Relaxed structures from a DFT study of N at the (10-11)[1-210] symmetric tilt grain boundary in hcp Ru

They can include metastable forms and reference structures, such as a clean host or a free molecule. Learned potentials proposed many of the starting structures, and made any amorphous part.

A periodic cell (NRu140), relaxed in r2SCAN with the first 20 atoms held:
141
Lattice="6.7603 -4.8633 0 6.7603 4.8633 0 0 0 28.8611" pbc="T T T"
Ru 6.084 -2.667 0
Ru 8.788 -2.667 0
Ru 2.028 -0.428 0
Ru 4.732 -0.428 0
Ru 7.436 -0.428 0
Ru 10.14 -0.428 0
Ru 12.844 -0.428 0
Ru 4.732 2.196 0
Ru 7.436 2.196 0
Ru 10.14 2.196 0
Ru 7.436 -4.095 1.885
Ru 3.38 0.768 1.885
Ru 6.084 0.768 1.885
Ru 8.788 0.768 1.885
Ru 11.492 0.768 1.885
Ru 7.436 -4.095 26.977
Ru 3.38 0.768 26.977
Ru 6.084 0.768 26.977
Ru 8.788 0.768 26.977
Ru 11.492 0.768 26.977
Ru 4.731 -1.52 2.272
Ru 7.434 -1.52 2.272
Ru 10.138 -1.52 2.271
Ru 6.083 3.343 2.271
Ru 8.787 3.344 2.271
Ru 6.083 -3.014 3.966
Ru 8.788 -3.013 3.965
Ru 4.732 1.851 3.965
Ru 7.435 1.851 3.965
Ru 10.14 1.85 3.965
Ru 0.675 -0.396 4.288
Ru 3.38 -0.396 4.287
Ru 6.083 -0.397 4.287
Ru 8.786 -0.396 4.287
Ru 11.491 -0.396 4.288
Ru 4.731 -1.887 6.003
Ru 7.435 -1.887 6.003
Ru 10.139 -1.886 6.001
Ru 6.082 2.978 6.004
Ru 8.787 2.977 6.001
Ru 6.082 -4.131 6.347
Ru 2.027 0.734 6.344
Ru 4.732 0.734 6.348
Ru 7.432 0.734 6.348
Ru 10.137 0.734 6.344
Ru 3.379 -0.76 8.04
Ru 6.082 -0.759 8.043
Ru 8.786 -0.76 8.04
Ru 11.49 -0.764 8.051
Ru 7.435 4.099 8.051
Ru 4.73 -3.007 8.394
Ru 7.432 -3.007 8.394
Ru 3.379 1.861 8.391
Ru 6.081 1.854 8.402
Ru 8.784 1.861 8.391
Ru 12.842 0.343 10.094
Ru 2.033 0.367 10.101
Ru 4.723 0.373 10.119
Ru 7.44 0.374 10.119
Ru 10.13 0.366 10.101
Ru 3.362 -1.871 10.412
Ru 6.081 -1.867 10.371
Ru 8.8 -1.871 10.411
Ru 4.727 2.979 10.449
Ru 7.435 2.979 10.449
Ru 7.496 -3.419 12.089
Ru 11.427 1.443 12.088
Ru 3.361 1.512 12.141
Ru 8.802 1.512 12.141
Ru 6.081 1.507 12.153
Ru 2.041 -0.788 12.548
Ru 4.703 -0.779 12.527
Ru 7.457 -0.777 12.527
Ru 10.118 -0.787 12.548
Ru 6.08 4.06 12.553
N 6.081 -2.227 12.879
Ru 0.673 0.409 14.441
Ru 3.389 0.403 14.433
Ru 8.771 0.403 14.433
Ru 11.486 0.409 14.441
Ru 4.726 2.654 14.436
Ru 7.433 2.654 14.436
Ru 3.348 -2.219 14.498
Ru 8.812 -2.219 14.499
Ru 6.079 0.422 14.457
Ru 6.08 -2.193 14.786
Ru 2.022 -0.753 16.331
Ru 10.137 -0.753 16.33
Ru 6.08 4.103 16.329
Ru 4.701 -0.746 16.382
Ru 7.458 -0.746 16.383
Ru 4.715 -3.351 16.739
Ru 7.446 -3.351 16.738
Ru 3.37 1.537 16.721
Ru 6.081 1.533 16.736
Ru 8.793 1.537 16.721
Ru 3.379 -1.857 18.438
Ru 6.081 -1.851 18.437
Ru 8.783 -1.857 18.438
Ru 4.725 3.008 18.428
Ru 7.436 3.008 18.428
Ru 2.033 0.385 18.759
Ru 4.728 0.394 18.757
Ru 7.434 0.394 18.757
Ru 10.128 0.385 18.76
Ru 12.841 0.384 18.751
Ru 4.729 -2.989 20.467
Ru 7.433 -2.989 20.466
Ru 3.379 1.877 20.471
Ru 6.081 1.881 20.469
Ru 8.784 1.877 20.47
Ru 3.378 -0.744 20.817
Ru 6.082 -0.741 20.815
Ru 8.786 -0.744 20.816
Ru 11.49 -0.745 20.811
Ru 7.433 4.118 20.811
Ru 6.082 -4.115 22.512
Ru 2.026 0.749 22.514
Ru 4.731 0.75 22.515
Ru 7.433 0.75 22.514
Ru 10.138 0.749 22.514
Ru 4.731 -1.873 22.858
Ru 7.435 -1.872 22.858
Ru 10.139 -1.872 22.861
Ru 6.083 2.992 22.861
Ru 8.787 2.991 22.86
Ru 0.676 -0.387 24.575
Ru 3.379 -0.387 24.575
Ru 6.083 -0.387 24.574
Ru 8.786 -0.387 24.575
Ru 11.49 -0.386 24.575
Ru 6.083 -3.005 24.896
Ru 8.787 -3.005 24.896
Ru 4.732 1.859 24.896
Ru 7.435 1.859 24.896
Ru 10.139 1.859 24.896
Ru 4.73 -1.519 26.59
Ru 7.435 -1.518 26.59
Ru 10.139 -1.518 26.59
Ru 6.083 3.345 26.59
Ru 8.786 3.346 26.59

A periodic cell (NRu140), relaxed in r2SCAN with the first 20 atoms held:
141
Lattice="6.7603 -4.8633 0 6.7603 4.8633 0 0 0 28.8611" pbc="T T T"
Ru 6.084 -2.667 0
Ru 8.788 -2.667 0
Ru 2.028 -0.428 0
Ru 4.732 -0.428 0
Ru 7.436 -0.428 0
Ru 10.14 -0.428 0
Ru 12.844 -0.428 0
Ru 4.732 2.196 0
Ru 7.436 2.196 0
Ru 10.14 2.196 0
Ru 7.436 -4.095 1.885
Ru 3.38 0.768 1.885
Ru 6.084 0.768 1.885
Ru 8.788 0.768 1.885
Ru 11.492 0.768 1.885
Ru 7.436 -4.095 26.977
Ru 3.38 0.768 26.977
Ru 6.084 0.768 26.977
Ru 8.788 0.768 26.977
Ru 11.492 0.768 26.977
Ru 4.73 -1.52 2.271
Ru 7.435 -1.52 2.271
Ru 10.138 -1.52 2.272
Ru 6.083 3.343 2.271
Ru 8.786 3.343 2.271
Ru 6.083 -3.013 3.965
Ru 8.787 -3.013 3.965
Ru 4.732 1.85 3.965
Ru 7.435 1.85 3.966
Ru 10.139 1.849 3.965
Ru 0.675 -0.396 4.286
Ru 3.378 -0.397 4.287
Ru 6.083 -0.398 4.289
Ru 8.787 -0.398 4.289
Ru 11.491 -0.397 4.287
Ru 4.73 -1.888 6.002
Ru 7.435 -1.89 6.004
Ru 10.139 -1.888 6.002
Ru 6.084 2.976 6
Ru 8.785 2.977 6.001
Ru 6.085 -4.128 6.347
Ru 2.022 0.735 6.347
Ru 4.729 0.731 6.348
Ru 7.434 0.73 6.348
Ru 10.138 0.731 6.348
Ru 3.373 -0.767 8.038
Ru 6.081 -0.764 8.049
Ru 8.787 -0.764 8.049
Ru 11.495 -0.766 8.038
Ru 7.434 4.094 8.049
Ru 4.732 -3.007 8.393
Ru 7.433 -3.011 8.401
Ru 3.373 1.856 8.393
Ru 6.08 1.858 8.389
Ru 8.785 1.858 8.389
Ru 2.023 0.363 10.124
Ru 4.722 0.36 10.099
Ru 7.433 0.355 10.084
Ru 10.143 0.361 10.098
Ru 12.842 0.363 10.124
Ru 3.385 -1.874 10.421
Ru 6.085 -1.879 10.44
Ru 8.781 -1.879 10.44
Ru 4.719 2.989 10.421
Ru 7.432 2.996 10.429
Ru 4.729 -3.389 12.13
Ru 3.377 1.474 12.13
Ru 5.968 1.485 12.054
Ru 8.898 1.486 12.055
Ru 7.433 -3.38 12.151
Ru 7.432 -0.862 12.535
Ru 2.024 -0.766 12.549
Ru 4.704 -0.819 12.539
Ru 10.16 -0.82 12.539
Ru 6.079 4.096 12.549
N 7.433 1.442 13.343
Ru 6.068 -2.202 14.444
Ru 8.795 -2.202 14.444
Ru 0.671 0.435 14.446
Ru 3.386 0.419 14.437
Ru 6.049 0.41 14.434
Ru 8.814 0.409 14.434
Ru 11.477 0.419 14.437
Ru 3.409 -2.176 14.493
Ru 4.694 2.687 14.493
Ru 7.432 2.799 14.68
Ru 4.734 -0.755 16.345
Ru 7.432 -0.759 16.342
Ru 10.129 -0.755 16.345
Ru 2.061 -0.728 16.379
Ru 6.042 4.136 16.379
Ru 4.72 -3.325 16.725
Ru 7.434 -3.328 16.737
Ru 3.387 1.539 16.726
Ru 6.078 1.523 16.747
Ru 8.788 1.523 16.747
Ru 3.374 -1.853 18.437
Ru 6.079 -1.85 18.428
Ru 8.786 -1.85 18.428
Ru 4.732 3.011 18.437
Ru 7.433 3.013 18.432
Ru 2.025 0.397 18.755
Ru 4.725 0.393 18.754
Ru 7.433 0.393 18.751
Ru 10.141 0.393 18.754
Ru 12.841 0.397 18.755
Ru 4.73 -2.983 20.471
Ru 7.433 -2.977 20.471
Ru 3.376 1.881 20.471
Ru 6.081 1.879 20.466
Ru 8.785 1.879 20.467
Ru 3.378 -0.74 20.816
Ru 6.081 -0.741 20.812
Ru 8.787 -0.741 20.812
Ru 11.49 -0.74 20.817
Ru 7.434 4.126 20.816
Ru 6.083 -4.11 22.514
Ru 2.026 0.753 22.514
Ru 4.73 0.751 22.514
Ru 7.434 0.751 22.513
Ru 10.138 0.752 22.514
Ru 4.731 -1.869 22.86
Ru 7.435 -1.869 22.861
Ru 10.139 -1.869 22.86
Ru 6.083 2.994 22.858
Ru 8.786 2.994 22.858
Ru 0.675 -0.385 24.574
Ru 3.379 -0.385 24.575
Ru 6.083 -0.384 24.574
Ru 8.787 -0.384 24.575
Ru 11.491 -0.385 24.575
Ru 6.083 -3.003 24.895
Ru 8.787 -3.003 24.895
Ru 4.731 1.86 24.896
Ru 7.435 1.86 24.895
Ru 10.139 1.86 24.896
Ru 4.73 -1.517 26.59
Ru 7.435 -1.518 26.59
Ru 10.139 -1.517 26.59
Ru 6.082 3.346 26.59
Ru 8.786 3.346 26.59

A periodic cell (NRu140), relaxed in r2SCAN with the first 20 atoms held:
141
Lattice="6.7603 -4.8633 0 6.7603 4.8633 0 0 0 28.8611" pbc="T T T"
Ru 6.084 -2.667 0
Ru 8.788 -2.667 0
Ru 2.028 -0.428 0
Ru 4.732 -0.428 0
Ru 7.436 -0.428 0
Ru 10.14 -0.428 0
Ru 12.844 -0.428 0
Ru 4.732 2.196 0
Ru 7.436 2.196 0
Ru 10.14 2.196 0
Ru 7.436 -4.095 1.885
Ru 3.38 0.768 1.885
Ru 6.084 0.768 1.885
Ru 8.788 0.768 1.885
Ru 11.492 0.768 1.885
Ru 7.436 -4.095 26.977
Ru 3.38 0.768 26.977
Ru 6.084 0.768 26.977
Ru 8.788 0.768 26.977
Ru 11.492 0.768 26.977
Ru 4.73 -1.52 2.271
Ru 7.434 -1.52 2.271
Ru 10.139 -1.52 2.271
Ru 6.082 3.343 2.271
Ru 8.787 3.343 2.271
Ru 6.083 -3.014 3.965
Ru 8.788 -3.014 3.965
Ru 4.731 1.85 3.964
Ru 10.14 1.85 3.964
Ru 7.436 1.85 3.964
Ru 0.675 -0.396 4.287
Ru 3.379 -0.397 4.287
Ru 6.083 -0.397 4.287
Ru 8.787 -0.397 4.287
Ru 11.491 -0.397 4.287
Ru 4.732 -1.888 6.001
Ru 7.435 -1.888 6
Ru 10.138 -1.888 6
Ru 6.083 2.975 6.001
Ru 8.787 2.975 6.001
Ru 6.083 -4.132 6.348
Ru 2.025 0.732 6.348
Ru 4.73 0.733 6.346
Ru 7.434 0.735 6.344
Ru 10.138 0.733 6.346
Ru 3.379 -0.765 8.044
Ru 6.084 -0.763 8.045
Ru 8.785 -0.763 8.045
Ru 11.491 -0.765 8.044
Ru 7.434 4.098 8.046
Ru 4.729 -3.009 8.392
Ru 7.434 -3.008 8.391
Ru 3.377 1.854 8.392
Ru 6.085 1.858 8.391
Ru 8.782 1.858 8.391
Ru 2.028 0.36 10.107
Ru 4.736 0.362 10.094
Ru 7.434 0.364 10.109
Ru 10.131 0.363 10.093
Ru 12.839 0.36 10.107
Ru 3.38 -1.883 10.427
Ru 6.079 -1.883 10.424
Ru 8.786 -1.883 10.424
Ru 4.726 2.98 10.426
Ru 7.433 2.982 10.431
Ru 4.727 -3.38 12.116
Ru 7.434 -3.382 12.1
Ru 3.381 1.484 12.117
Ru 6.081 1.491 12.134
Ru 8.787 1.491 12.134
Ru 2.023 -0.794 12.525
Ru 4.725 -0.785 12.498
Ru 7.432 -0.77 12.5
Ru 10.139 -0.785 12.498
Ru 6.082 4.069 12.525
Ru 5.934 -2.267 14.265
Ru 8.931 -2.267 14.265
Ru 3.362 -2.245 14.427
Ru 0.672 0.37 14.4
Ru 3.401 0.367 14.414
Ru 6.085 0.395 14.428
Ru 8.78 0.395 14.428
Ru 11.464 0.367 14.414
Ru 4.743 2.618 14.426
Ru 7.433 2.64 14.399
N 7.432 -2.102 15.425
Ru 2.035 -0.779 16.316
Ru 4.724 -0.76 16.33
Ru 10.14 -0.76 16.33
Ru 6.069 4.085 16.316
Ru 7.433 -0.543 16.488
Ru 4.729 -3.357 16.708
Ru 3.378 1.506 16.708
Ru 6.054 1.553 16.708
Ru 8.813 1.553 16.709
Ru 7.434 -3.477 16.773
Ru 3.386 -1.861 18.425
Ru 8.798 -1.85 18.448
Ru 6.069 -1.85 18.448
Ru 4.721 3.002 18.424
Ru 7.433 3.003 18.425
Ru 4.722 0.391 18.749
Ru 10.144 0.391 18.749
Ru 2.041 0.385 18.75
Ru 7.433 0.408 18.822
Ru 12.825 0.385 18.75
Ru 4.731 -2.984 20.469
Ru 7.433 -2.982 20.462
Ru 3.375 1.879 20.47
Ru 6.073 1.884 20.472
Ru 8.793 1.884 20.472
Ru 3.382 -0.737 20.817
Ru 6.078 -0.741 20.818
Ru 8.791 -0.741 20.818
Ru 11.486 -0.737 20.817
Ru 7.434 4.121 20.815
Ru 6.082 -4.114 22.514
Ru 2.027 0.75 22.514
Ru 4.732 0.751 22.518
Ru 7.435 0.753 22.514
Ru 10.137 0.75 22.518
Ru 4.729 -1.872 22.863
Ru 7.435 -1.874 22.857
Ru 10.141 -1.872 22.863
Ru 6.083 2.995 22.861
Ru 8.787 2.995 22.861
Ru 0.675 -0.385 24.576
Ru 3.378 -0.386 24.576
Ru 6.084 -0.387 24.574
Ru 8.787 -0.387 24.575
Ru 11.492 -0.386 24.576
Ru 6.084 -3.005 24.896
Ru 8.787 -3.005 24.895
Ru 4.731 1.86 24.897
Ru 7.435 1.86 24.897
Ru 10.14 1.86 24.897
Ru 4.731 -1.517 26.59
Ru 7.435 -1.518 26.589
Ru 10.138 -1.517 26.59
Ru 6.082 3.345 26.591
Ru 8.787 3.345 26.591

A periodic cell (NRu140), relaxed in r2SCAN with the first 20 atoms held:
141
Lattice="6.7603 -4.8633 0 6.7603 4.8633 0 0 0 28.8611" pbc="T T T"
Ru 6.084 -2.667 0
Ru 8.788 -2.667 0
Ru 2.028 -0.428 0
Ru 4.732 -0.428 0
Ru 7.436 -0.428 0
Ru 10.14 -0.428 0
Ru 12.844 -0.428 0
Ru 4.732 2.196 0
Ru 7.436 2.196 0
Ru 10.14 2.196 0
Ru 7.436 -4.095 1.885
Ru 3.38 0.768 1.885
Ru 6.084 0.768 1.885
Ru 8.788 0.768 1.885
Ru 11.492 0.768 1.885
Ru 7.436 -4.095 26.977
Ru 3.38 0.768 26.977
Ru 6.084 0.768 26.977
Ru 8.788 0.768 26.977
Ru 11.492 0.768 26.977
Ru 4.73 -1.519 2.272
Ru 7.435 -1.519 2.273
Ru 10.139 -1.517 2.272
Ru 6.082 3.345 2.27
Ru 8.786 3.346 2.272
Ru 6.083 -3.004 3.97
Ru 8.787 -3.006 3.966
Ru 4.732 1.858 3.966
Ru 7.435 1.858 3.966
Ru 10.14 1.858 3.966
Ru 0.672 -0.388 4.289
Ru 3.379 -0.39 4.289
Ru 6.083 -0.391 4.289
Ru 8.787 -0.39 4.288
Ru 11.494 -0.388 4.29
Ru 4.725 -1.878 6.006
Ru 7.44 -1.878 6.006
Ru 10.14 -1.878 5.996
Ru 6.083 2.99 6.006
Ru 8.785 2.985 5.996
Ru 2.03 0.741 6.346
Ru 4.73 0.748 6.345
Ru 7.435 0.748 6.345
Ru 10.134 0.741 6.346
Ru 6.082 -4.121 6.353
Ru 6.082 -0.747 8.008
Ru 11.492 -0.751 8.06
Ru 3.385 -0.736 8.068
Ru 8.78 -0.736 8.068
Ru 7.433 4.112 8.06
Ru 4.736 -2.993 8.409
Ru 7.427 -2.993 8.409
Ru 3.365 1.891 8.384
Ru 6.081 1.884 8.392
Ru 8.798 1.89 8.385
Ru 2.04 0.376 10.133
Ru 4.642 0.388 10.073
Ru 7.521 0.387 10.073
Ru 10.123 0.375 10.133
Ru 12.842 0.364 10.139
Ru 3.348 -1.886 10.444
Ru 6.081 -1.933 10.362
Ru 8.815 -1.887 10.444
Ru 4.726 3.01 10.455
Ru 7.436 3.01 10.455
N 6.081 -0.189 11.376
Ru 4.722 -3.375 12.165
Ru 7.442 -3.375 12.165
Ru 3.347 1.526 12.178
Ru 8.816 1.525 12.178
Ru 6.081 1.632 12.292
Ru 6.081 4.138 12.545
Ru 2.038 -0.775 12.555
Ru 4.65 -0.811 12.626
Ru 7.511 -0.811 12.626
Ru 10.124 -0.774 12.554
Ru 3.367 -2.229 14.488
Ru 6.081 -2.237 14.495
Ru 8.795 -2.229 14.489
Ru 0.677 0.404 14.453
Ru 3.373 0.401 14.451
Ru 6.081 0.392 14.49
Ru 8.789 0.401 14.452
Ru 11.485 0.404 14.452
Ru 4.741 2.636 14.451
Ru 7.42 2.635 14.451
Ru 2.023 -0.78 16.348
Ru 10.138 -0.78 16.348
Ru 6.08 4.082 16.34
Ru 4.729 -0.782 16.357
Ru 7.431 -0.782 16.357
Ru 4.727 -3.359 16.726
Ru 7.436 -3.359 16.726
Ru 3.382 1.505 16.734
Ru 6.082 1.502 16.744
Ru 8.781 1.505 16.734
Ru 3.377 -1.874 18.43
Ru 6.081 -1.874 18.428
Ru 8.786 -1.874 18.43
Ru 4.73 2.997 18.432
Ru 7.433 2.997 18.432
Ru 12.841 0.372 18.75
Ru 2.027 0.373 18.751
Ru 4.729 0.376 18.752
Ru 7.433 0.376 18.752
Ru 10.135 0.373 18.751
Ru 4.729 -3.001 20.465
Ru 7.434 -3.001 20.465
Ru 3.378 1.864 20.467
Ru 6.081 1.864 20.469
Ru 8.784 1.864 20.467
Ru 3.378 -0.757 20.814
Ru 6.082 -0.757 20.813
Ru 8.786 -0.757 20.814
Ru 11.49 -0.757 20.812
Ru 7.435 4.107 20.812
Ru 6.082 -4.124 22.512
Ru 2.026 0.739 22.512
Ru 4.73 0.74 22.512
Ru 7.434 0.74 22.512
Ru 10.139 0.739 22.512
Ru 4.731 -1.881 22.857
Ru 7.435 -1.881 22.857
Ru 10.139 -1.881 22.858
Ru 6.083 2.982 22.858
Ru 8.787 2.982 22.858
Ru 0.675 -0.392 24.574
Ru 3.379 -0.393 24.573
Ru 6.083 -0.393 24.573
Ru 8.787 -0.393 24.573
Ru 11.491 -0.393 24.573
Ru 6.083 -3.01 24.896
Ru 8.787 -3.01 24.895
Ru 4.731 1.853 24.895
Ru 7.435 1.853 24.895
Ru 10.14 1.853 24.895
Ru 4.73 -1.52 26.59
Ru 7.435 -1.52 26.59
Ru 10.139 -1.52 26.589
Ru 6.082 3.343 26.59
Ru 8.786 3.343 26.59

A periodic cell (NRu140), relaxed in r2SCAN with the first 20 atoms held:
141
Lattice="6.7603 -4.8633 0 6.7603 4.8633 0 0 0 28.8611" pbc="T T T"
Ru 6.084 -2.667 0
Ru 8.788 -2.667 0
Ru 2.028 -0.428 0
Ru 4.732 -0.428 0
Ru 7.436 -0.428 0
Ru 10.14 -0.428 0
Ru 12.844 -0.428 0
Ru 4.732 2.196 0
Ru 7.436 2.196 0
Ru 10.14 2.196 0
Ru 7.436 -4.095 1.885
Ru 3.38 0.768 1.885
Ru 6.084 0.768 1.885
Ru 8.788 0.768 1.885
Ru 11.492 0.768 1.885
Ru 7.436 -4.095 26.977
Ru 3.38 0.768 26.977
Ru 6.084 0.768 26.977
Ru 8.788 0.768 26.977
Ru 11.492 0.768 26.977
Ru 4.73 -1.516 2.271
Ru 7.435 -1.517 2.271
Ru 10.138 -1.517 2.271
Ru 6.082 3.347 2.271
Ru 8.787 3.348 2.273
Ru 6.083 -3.003 3.964
Ru 8.788 -3.003 3.965
Ru 4.731 1.861 3.965
Ru 7.436 1.86 3.967
Ru 10.139 1.86 3.967
Ru 0.675 -0.388 4.29
Ru 3.378 -0.389 4.29
Ru 6.084 -0.386 4.286
Ru 8.787 -0.383 4.286
Ru 11.49 -0.386 4.287
Ru 4.735 -1.874 5.998
Ru 7.433 -1.868 6
Ru 10.14 -1.868 6
Ru 6.078 2.989 5.998
Ru 8.787 2.989 6.008
Ru 6.084 -4.114 6.343
Ru 4.728 0.749 6.343
Ru 7.433 0.749 6.348
Ru 10.139 0.749 6.348
Ru 2.025 0.76 6.345
Ru 6.073 -0.728 8.045
Ru 8.786 -0.742 8.043
Ru 11.5 -0.729 8.046
Ru 3.39 -0.745 8.054
Ru 7.423 4.119 8.054
Ru 4.727 -2.979 8.401
Ru 7.413 -2.975 8.384
Ru 3.397 1.889 8.384
Ru 6.084 1.884 8.402
Ru 8.785 1.885 8.402
Ru 2.025 0.408 9.952
Ru 4.737 0.384 10.124
Ru 7.417 0.377 10.12
Ru 10.153 0.376 10.12
Ru 12.833 0.384 10.124
Ru 3.374 -1.888 10.448
Ru 6.056 -1.855 10.433
Ru 8.784 -1.827 10.43
Ru 4.753 3.007 10.433
Ru 7.435 2.976 10.448
N 2.024 0.514 11.834
Ru 4.717 -3.383 12.15
Ru 8.785 1.392 12.11
Ru 6.093 1.48 12.15
Ru 7.32 -3.225 12.214
Ru 3.49 1.637 12.214
Ru 4.733 -0.808 12.57
Ru 7.419 -0.753 12.571
Ru 10.149 -0.753 12.57
Ru 6.075 4.056 12.569
Ru 2.024 -1.115 12.741
Ru 3.416 -2.264 14.528
Ru 6.095 -2.235 14.474
Ru 8.784 -2.237 14.503
Ru 0.675 0.367 14.458
Ru 3.373 0.367 14.458
Ru 6.067 0.394 14.453
Ru 8.785 0.394 14.455
Ru 11.502 0.394 14.453
Ru 4.713 2.628 14.474
Ru 7.394 2.599 14.528
Ru 7.429 -0.795 16.344
Ru 10.139 -0.795 16.344
Ru 2.023 -0.786 16.363
Ru 4.723 -0.794 16.352
Ru 6.085 4.07 16.352
Ru 4.737 -3.379 16.745
Ru 7.433 -3.376 16.727
Ru 3.378 1.487 16.726
Ru 6.074 1.485 16.746
Ru 8.785 1.495 16.745
Ru 3.378 -1.885 18.435
Ru 6.083 -1.883 18.431
Ru 8.785 -1.88 18.428
Ru 4.726 2.981 18.431
Ru 7.432 2.978 18.435
Ru 2.025 0.362 18.759
Ru 4.727 0.362 18.757
Ru 7.432 0.362 18.756
Ru 10.138 0.362 18.756
Ru 12.843 0.362 18.757
Ru 4.729 -3.009 20.469
Ru 7.434 -3.008 20.469
Ru 3.376 1.855 20.469
Ru 6.08 1.854 20.469
Ru 8.785 1.855 20.469
Ru 3.377 -0.765 20.816
Ru 6.081 -0.765 20.815
Ru 8.786 -0.766 20.815
Ru 11.491 -0.766 20.815
Ru 7.435 4.098 20.816
Ru 6.082 -4.13 22.514
Ru 2.026 0.735 22.514
Ru 4.73 0.733 22.514
Ru 7.434 0.732 22.513
Ru 10.139 0.732 22.514
Ru 4.731 -1.887 22.86
Ru 7.435 -1.887 22.859
Ru 10.139 -1.887 22.859
Ru 6.083 2.976 22.861
Ru 8.787 2.977 22.86
Ru 0.675 -0.397 24.575
Ru 3.379 -0.397 24.575
Ru 6.083 -0.397 24.574
Ru 8.787 -0.396 24.574
Ru 11.491 -0.397 24.574
Ru 6.083 -3.014 24.897
Ru 8.787 -3.013 24.896
Ru 4.731 1.85 24.897
Ru 7.435 1.85 24.896
Ru 10.139 1.85 24.896
Ru 4.731 -1.521 26.59
Ru 7.435 -1.521 26.591
Ru 10.139 -1.521 26.59
Ru 6.083 3.342 26.59
Ru 8.787 3.342 26.59

A periodic cell (NRu140), relaxed in r2SCAN with the first 20 atoms held:
141
Lattice="6.7603 -4.8633 0 6.7603 4.8633 0 0 0 28.8611" pbc="T T T"
Ru 6.084 -2.667 0
Ru 8.788 -2.667 0
Ru 2.028 -0.428 0
Ru 4.732 -0.428 0
Ru 7.436 -0.428 0
Ru 10.14 -0.428 0
Ru 12.844 -0.428 0
Ru 4.732 2.196 0
Ru 7.436 2.196 0
Ru 10.14 2.196 0
Ru 7.436 -4.095 1.885
Ru 3.38 0.768 1.885
Ru 6.084 0.768 1.885
Ru 8.788 0.768 1.885
Ru 11.492 0.768 1.885
Ru 7.436 -4.095 26.977
Ru 3.38 0.768 26.977
Ru 6.084 0.768 26.977
Ru 8.788 0.768 26.977
Ru 11.492 0.768 26.977
Ru 4.73 -1.518 2.273
Ru 7.434 -1.518 2.273
Ru 10.138 -1.518 2.273
Ru 6.081 3.345 2.273
Ru 8.786 3.344 2.273
Ru 6.084 -3.009 3.968
Ru 8.787 -3.008 3.969
Ru 4.731 1.854 3.968
Ru 7.435 1.854 3.969
Ru 10.14 1.854 3.969
Ru 0.675 -0.392 4.291
Ru 3.378 -0.392 4.291
Ru 6.082 -0.392 4.289
Ru 8.787 -0.391 4.29
Ru 11.491 -0.392 4.289
Ru 4.73 -1.88 6.005
Ru 7.435 -1.879 6.005
Ru 10.138 -1.879 6.005
Ru 6.082 2.984 6.005
Ru 8.787 2.983 6.007
Ru 6.081 -4.122 6.351
Ru 2.025 0.739 6.352
Ru 4.73 0.742 6.351
Ru 7.434 0.741 6.352
Ru 10.137 0.741 6.353
Ru 3.38 -0.754 8.053
Ru 6.082 -0.753 8.053
Ru 8.786 -0.751 8.055
Ru 11.49 -0.753 8.053
Ru 7.432 4.109 8.053
Ru 4.732 -2.997 8.396
Ru 7.432 -2.995 8.395
Ru 3.377 1.868 8.395
Ru 6.078 1.866 8.395
Ru 8.785 1.868 8.4
Ru 2.025 0.396 10.097
Ru 4.729 0.379 10.108
Ru 7.425 0.376 10.123
Ru 10.144 0.376 10.123
Ru 12.84 0.38 10.108
Ru 3.368 -1.866 10.441
Ru 6.07 -1.868 10.434
Ru 8.784 -1.867 10.437
Ru 4.739 2.995 10.434
Ru 7.441 2.997 10.441
Ru 7.429 -3.343 12.127
Ru 3.382 1.52 12.128
Ru 8.785 1.466 12.123
Ru 4.723 -3.353 12.16
Ru 6.086 1.51 12.16
Ru 2.023 -0.763 12.437
Ru 4.76 -0.775 12.503
Ru 7.432 -0.781 12.541
Ru 10.135 -0.781 12.54
Ru 6.047 4.089 12.501
Ru 3.535 -2.306 14.429
Ru 6.085 -2.233 14.431
Ru 8.785 -2.206 14.43
N 2.025 -1.086 14.436
Ru 0.637 0.43 14.431
Ru 3.411 0.429 14.431
Ru 6.043 0.351 14.431
Ru 8.784 0.391 14.431
Ru 11.526 0.351 14.431
Ru 4.724 2.631 14.433
Ru 7.274 2.558 14.419
Ru 7.432 -0.78 16.32
Ru 10.136 -0.781 16.32
Ru 2.025 -0.759 16.428
Ru 4.76 -0.775 16.358
Ru 6.049 4.088 16.358
Ru 4.724 -3.351 16.702
Ru 7.43 -3.342 16.734
Ru 3.383 1.522 16.733
Ru 6.088 1.512 16.703
Ru 8.786 1.469 16.737
Ru 3.369 -1.865 18.42
Ru 6.071 -1.867 18.427
Ru 8.786 -1.866 18.425
Ru 4.74 2.997 18.427
Ru 7.442 2.999 18.42
Ru 7.426 0.377 18.738
Ru 10.145 0.377 18.737
Ru 2.025 0.398 18.768
Ru 4.73 0.381 18.752
Ru 12.841 0.381 18.753
Ru 4.732 -2.997 20.466
Ru 7.432 -2.995 20.467
Ru 3.379 1.869 20.466
Ru 6.078 1.866 20.466
Ru 8.786 1.868 20.461
Ru 3.38 -0.754 20.809
Ru 6.083 -0.752 20.808
Ru 8.786 -0.75 20.807
Ru 11.49 -0.752 20.809
Ru 7.432 4.109 20.809
Ru 6.082 -4.121 22.511
Ru 2.026 0.741 22.509
Ru 4.731 0.743 22.511
Ru 7.435 0.742 22.509
Ru 10.138 0.743 22.509
Ru 4.731 -1.878 22.857
Ru 7.436 -1.877 22.857
Ru 10.139 -1.877 22.857
Ru 6.083 2.985 22.856
Ru 8.787 2.984 22.854
Ru 0.675 -0.392 24.571
Ru 3.379 -0.392 24.571
Ru 6.083 -0.391 24.573
Ru 8.787 -0.39 24.573
Ru 11.492 -0.391 24.573
Ru 6.084 -3.008 24.893
Ru 8.787 -3.008 24.893
Ru 4.731 1.855 24.893
Ru 7.435 1.854 24.893
Ru 10.14 1.854 24.892
Ru 4.731 -1.52 26.589
Ru 7.435 -1.52 26.589
Ru 10.138 -1.519 26.589
Ru 6.082 3.344 26.589
Ru 8.787 3.343 26.589
